Relaxed structures from a DFT study of CH3C adsorbed on Si-terminated C54-TiSi2(111)

They can include metastable forms and reference structures, such as a clean host or a free molecule. Learned potentials proposed many of the starting structures, and made any amorphous part.

A slab (C2H3Si48Ti24), relaxed in rev-vdW-DF2 with the first 30 atoms held:
77
Lattice="11.8869 0 0 -3.2621 11.4608 0 0 0 22.5" pbc="T T F"
Si 0.07 2.651 6
Si 6.014 2.651 6
Si 2.945 6.471 6
Si 8.889 6.471 6
Si -0.123 10.292 6
Si 5.82 10.292 6
Si 3.042 1.896 6.934
Si 8.986 1.896 6.934
Si -0.026 5.716 6.934
Si 5.917 5.716 6.934
Si 2.849 9.536 6.934
Si 8.792 9.536 6.934
Ti 5.072 0.384 7.256
Ti 11.016 0.384 7.256
Ti 2.004 4.204 7.256
Ti 7.947 4.204 7.256
Ti -1.065 8.024 7.256
Ti 4.879 8.024 7.256
Ti -0.968 3.448 8.19
Ti 4.975 3.448 8.19
Ti 1.907 7.269 8.19
Ti 7.85 7.269 8.19
Ti -1.162 11.089 8.19
Ti 4.782 11.089 8.19
Si 1.062 1.936 8.512
Si 7.005 1.936 8.512
Si 3.937 5.757 8.512
Si 9.88 5.757 8.512
Si 0.868 9.577 8.512
Si 6.812 9.577 8.512
Si 4.008 1.203 9.45
Si 9.937 1.213 9.445
Si 6.868 5.037 9.449
Si 0.926 5.017 9.461
Si 3.806 8.844 9.455
Si -2.139 8.854 9.458
Si 2.911 3.437 9.719
Si 8.852 3.457 9.707
Si -0.149 7.266 9.728
Si 5.8 7.274 9.731
Si 2.73 11.087 9.724
Si 8.668 11.101 9.737
Si 5.889 2.706 10.54
Si 2.828 6.519 10.535
Si 8.762 6.53 10.538
Si -0.227 10.335 10.542
Si 5.7 10.339 10.53
Si -0.092 2.691 10.65
Ti 2.018 1.175 11.094
Ti 7.918 1.176 11.076
Ti -1.088 5.018 11.1
Ti 4.866 4.999 11.116
Ti 1.807 8.813 11.125
Ti 7.75 8.826 11.142
Ti 4.944 0.437 11.89
Ti 10.89 0.461 11.948
Ti 1.896 4.251 11.895
Ti 7.813 4.255 11.879
Ti -1.198 8.078 11.903
Ti 4.731 8.073 11.898
Si 3.847 2.731 12.245
Si -2.29 10.389 12.233
Si 9.755 2.759 12.337
Si 0.744 6.541 12.254
Si 6.697 6.559 12.251
Si 3.633 10.385 12.263
Si 6.198 2.562 12.893
Si 3.083 6.41 12.894
Si 9.04 6.399 12.892
Si 0.032 10.23 12.906
Si 5.963 10.216 12.879
Si 0.463 2.587 13.046
C 10.783 1.805 13.621
H 9.316 1.235 15.101
C 10.353 1.607 15.06
H 10.987 0.859 15.564
H 10.4 2.54 15.649

A slab (C2H3Si48Ti24), relaxed in rev-vdW-DF2 with the first 30 atoms held:
77
Lattice="11.8869 0 0 -3.2621 11.4608 0 0 0 22.5" pbc="T T F"
Si 0.07 2.651 6
Si 6.014 2.651 6
Si 2.945 6.471 6
Si 8.889 6.471 6
Si -0.123 10.292 6
Si 5.82 10.292 6
Si 3.042 1.896 6.934
Si 8.986 1.896 6.934
Si -0.026 5.716 6.934
Si 5.917 5.716 6.934
Si 2.849 9.536 6.934
Si 8.792 9.536 6.934
Ti 5.072 0.384 7.256
Ti 11.016 0.384 7.256
Ti 2.004 4.204 7.256
Ti 7.947 4.204 7.256
Ti -1.065 8.024 7.256
Ti 4.879 8.024 7.256
Ti -0.968 3.448 8.19
Ti 4.975 3.448 8.19
Ti 1.907 7.269 8.19
Ti 7.85 7.269 8.19
Ti -1.162 11.089 8.19
Ti 4.782 11.089 8.19
Si 1.062 1.936 8.512
Si 7.005 1.936 8.512
Si 3.937 5.757 8.512
Si 9.88 5.757 8.512
Si 0.868 9.577 8.512
Si 6.812 9.577 8.512
Si 3.999 1.214 9.457
Si 9.958 1.209 9.46
Si 0.931 5.025 9.458
Si 6.868 5.032 9.453
Si -2.131 8.842 9.451
Si 3.806 8.854 9.454
Si 8.874 3.45 9.75
Si 2.917 3.45 9.722
Si -0.154 7.26 9.726
Si 5.788 7.279 9.725
Si 8.674 11.08 9.731
Si 2.746 11.108 9.76
Si -0.047 2.695 10.537
Si 2.811 6.539 10.529
Si 8.768 6.5 10.539
Si -0.262 10.327 10.54
Si 5.897 2.74 10.606
Si 5.714 10.356 10.553
Ti 1.997 1.188 11.136
Ti -1.073 4.995 11.138
Ti 4.832 5.039 11.065
Ti 1.787 8.833 11.118
Ti 7.752 8.801 11.092
Ti 7.958 1.173 11.204
Ti 4.893 0.424 11.921
Ti 10.889 0.448 11.896
Ti 7.787 4.248 11.9
Ti 1.904 4.26 11.897
Ti -1.212 8.068 11.891
Ti 4.761 8.109 11.91
Si 3.93 2.765 12.237
Si 6.675 6.536 12.237
Si 0.765 6.562 12.248
Si 3.657 10.388 12.22
Si 9.757 2.748 12.312
Si -2.336 10.364 12.262
Si 0.214 2.619 12.891
Si 3.111 6.431 12.883
Si 9.012 6.415 12.899
Si 6.112 10.137 12.896
Si 0 10.206 12.905
Si 6.311 2.395 12.978
C 6.725 0.539 13.19
C 7.069 0.375 14.689
H 8.159 0.28 14.842
H 3.322 10.94 15.112
H 6.73 1.235 15.294

A slab (C2H3Si48Ti24), relaxed in rev-vdW-DF2 with the first 30 atoms held:
77
Lattice="11.8869 0 0 -3.2621 11.4608 0 0 0 22.5" pbc="T T F"
Si 0.07 2.651 6
Si 6.014 2.651 6
Si 2.945 6.471 6
Si 8.889 6.471 6
Si -0.123 10.292 6
Si 5.82 10.292 6
Si 3.042 1.896 6.934
Si 8.986 1.896 6.934
Si -0.026 5.716 6.934
Si 5.917 5.716 6.934
Si 2.849 9.536 6.934
Si 8.792 9.536 6.934
Ti 5.072 0.384 7.256
Ti 11.016 0.384 7.256
Ti 2.004 4.204 7.256
Ti 7.947 4.204 7.256
Ti -1.065 8.024 7.256
Ti 4.879 8.024 7.256
Ti -0.968 3.448 8.19
Ti 4.975 3.448 8.19
Ti 1.907 7.269 8.19
Ti 7.85 7.269 8.19
Ti -1.162 11.089 8.19
Ti 4.782 11.089 8.19
Si 1.062 1.936 8.512
Si 7.005 1.936 8.512
Si 3.937 5.757 8.512
Si 9.88 5.757 8.512
Si 0.868 9.577 8.512
Si 6.812 9.577 8.512
Si 3.999 1.214 9.453
Si 9.949 1.202 9.451
Si 0.931 5.034 9.457
Si 6.89 5.029 9.46
Si -2.138 8.845 9.458
Si 3.799 8.852 9.453
Si 8.868 3.44 9.731
Si -0.152 7.271 9.723
Si 5.806 7.27 9.75
Si 2.72 11.099 9.725
Si 8.664 11.08 9.726
Si 2.939 3.466 9.76
Si -0.068 2.687 10.539
Si 8.772 6.515 10.537
Si 5.699 10.32 10.539
Si -0.257 10.359 10.529
Si 5.908 2.715 10.553
Si 2.829 6.561 10.607
Ti 1.981 1.192 11.118
Ti 7.946 1.16 11.092
Ti -1.072 5.008 11.135
Ti 7.745 8.815 11.137
Ti 1.763 8.859 11.065
Ti 4.889 4.993 11.205
Ti 10.869 0.427 11.891
Ti 4.954 0.469 11.91
Ti 1.824 4.244 11.921
Ti 7.82 4.268 11.896
Ti -1.164 8.081 11.897
Ti 4.718 8.069 11.9
Si 3.849 2.748 12.219
Si 0.861 6.585 12.237
Si -2.304 10.382 12.248
Si 3.606 10.356 12.237
Si 9.744 2.723 12.262
Si 6.688 6.569 12.311
Si 6.303 2.499 12.896
Si 0.193 2.565 12.905
Si 9.033 6.439 12.89
Si 5.943 10.235 12.899
Si 0.042 10.253 12.883
Si 3.241 6.216 12.979
C 3.652 4.36 13.19
C 3.994 4.191 14.689
H 5.084 4.131 14.848
H 3.536 3.276 15.1
H 3.622 5.032 15.301

A slab (C2H3Si48Ti24), relaxed in rev-vdW-DF2 with the first 30 atoms held:
77
Lattice="11.8869 0 0 -3.2621 11.4608 0 0 0 22.5" pbc="T T F"
Si 0.07 2.651 6
Si 6.014 2.651 6
Si 2.945 6.471 6
Si 8.889 6.471 6
Si -0.123 10.292 6
Si 5.82 10.292 6
Si 3.042 1.896 6.934
Si 8.986 1.896 6.934
Si -0.026 5.716 6.934
Si 5.917 5.716 6.934
Si 2.849 9.536 6.934
Si 8.792 9.536 6.934
Ti 5.072 0.384 7.256
Ti 11.016 0.384 7.256
Ti 2.004 4.204 7.256
Ti 7.947 4.204 7.256
Ti -1.065 8.024 7.256
Ti 4.879 8.024 7.256
Ti -0.968 3.448 8.19
Ti 4.975 3.448 8.19
Ti 1.907 7.269 8.19
Ti 7.85 7.269 8.19
Ti -1.162 11.089 8.19
Ti 4.782 11.089 8.19
Si 1.062 1.936 8.512
Si 7.005 1.936 8.512
Si 3.937 5.757 8.512
Si 9.88 5.757 8.512
Si 0.868 9.577 8.512
Si 6.812 9.577 8.512
Si 4.006 1.202 9.451
Si 9.943 1.214 9.453
Si 0.946 5.029 9.46
Si 6.875 5.034 9.456
Si 3.806 8.845 9.458
Si -2.144 8.852 9.453
Si 2.924 3.44 9.731
Si 5.792 7.27 9.723
Si 2.72 11.08 9.726
Si 8.663 11.099 9.725
Si 8.883 3.467 9.76
Si -0.137 7.27 9.75
Si 5.875 2.687 10.539
Si 2.828 6.514 10.537
Si -0.244 10.32 10.539
Si 5.686 10.359 10.529
Si -0.036 2.715 10.553
Si 8.772 6.561 10.606
Ti 2.002 1.16 11.092
Ti 7.924 1.192 11.118
Ti 4.872 5.007 11.135
Ti 1.802 8.815 11.137
Ti 7.707 8.859 11.065
Ti -1.055 4.993 11.206
Ti 4.925 0.427 11.891
Ti 10.898 0.469 11.91
Ti 7.767 4.245 11.921
Ti 1.876 4.269 11.896
Ti -1.225 8.069 11.9
Ti 4.779 8.081 11.897
Si 9.792 2.747 12.221
Si 6.803 6.585 12.236
Si -2.337 10.356 12.237
Si 3.639 10.382 12.248
Si 3.8 2.723 12.262
Si 0.745 6.569 12.312
Si 0.36 2.499 12.895
Si 6.136 2.566 12.904
Si 3.089 6.439 12.89
Si -0.001 10.235 12.899
Si 5.985 10.253 12.883
Si 9.183 6.217 12.978
C 9.596 4.36 13.189
C 9.937 4.195 14.689
H -0.862 4.098 14.845
H 9.447 3.302 15.111
H 9.6 5.056 15.294

A slab (C2H3Si48Ti24), relaxed in rev-vdW-DF2 with the first 30 atoms held:
77
Lattice="11.8869 0 0 -3.2621 11.4608 0 0 0 22.5" pbc="T T F"
Si 0.07 2.651 6
Si 6.014 2.651 6
Si 2.945 6.471 6
Si 8.889 6.471 6
Si -0.123 10.292 6
Si 5.82 10.292 6
Si 3.042 1.896 6.934
Si 8.986 1.896 6.934
Si -0.026 5.716 6.934
Si 5.917 5.716 6.934
Si 2.849 9.536 6.934
Si 8.792 9.536 6.934
Ti 5.072 0.384 7.256
Ti 11.016 0.384 7.256
Ti 2.004 4.204 7.256
Ti 7.947 4.204 7.256
Ti -1.065 8.024 7.256
Ti 4.879 8.024 7.256
Ti -0.968 3.448 8.19
Ti 4.975 3.448 8.19
Ti 1.907 7.269 8.19
Ti 7.85 7.269 8.19
Ti -1.162 11.089 8.19
Ti 4.782 11.089 8.19
Si 1.062 1.936 8.512
Si 7.005 1.936 8.512
Si 3.937 5.757 8.512
Si 9.88 5.757 8.512
Si 0.868 9.577 8.512
Si 6.812 9.577 8.512
Si 3.993 1.218 9.453
Si 9.936 1.232 9.451
Si 0.924 5.03 9.454
Si 6.868 5.033 9.453
Si 3.794 8.844 9.451
Si -2.131 8.855 9.47
Si 2.924 3.473 9.729
Si 8.859 3.47 9.737
Si -0.135 7.266 9.734
Si 5.79 7.276 9.731
Si 2.723 11.108 9.717
Si 8.65 11.076 9.726
Si -0.04 2.72 10.528
Si 5.887 2.709 10.538
Si 2.82 6.519 10.548
Si 8.762 6.517 10.538
Si -0.186 10.369 10.514
Si 5.688 10.358 10.552
Ti 1.983 1.185 11.135
Ti 7.934 1.202 11.133
Ti -1.079 5.012 11.141
Ti 4.872 5.015 11.129
Ti 1.785 8.814 11.128
Ti 7.738 8.827 11.188
Ti 4.927 0.457 11.887
Ti 10.882 0.488 11.902
Ti 1.865 4.271 11.893
Ti 7.792 4.28 11.899
Ti -1.168 8.089 11.882
Ti 4.709 8.078 11.895
Si -2.323 10.394 12.172
Si 3.624 10.406 12.182
Si 3.806 2.756 12.261
Si 9.729 2.759 12.285
Si 0.75 6.555 12.275
Si 6.679 6.574 12.276
Si 0.177 2.646 12.89
Si 6.138 2.618 12.896
Si 3.086 6.41 12.914
Si 9.013 6.47 12.891
Si 6.034 10.074 12.865
Si -0.004 10.253 12.892
C 7.91 10.19 13.16
C 8.192 9.795 14.62
H 9.031 9.082 14.686
H 7.323 9.3 15.088
H 8.443 10.679 15.227
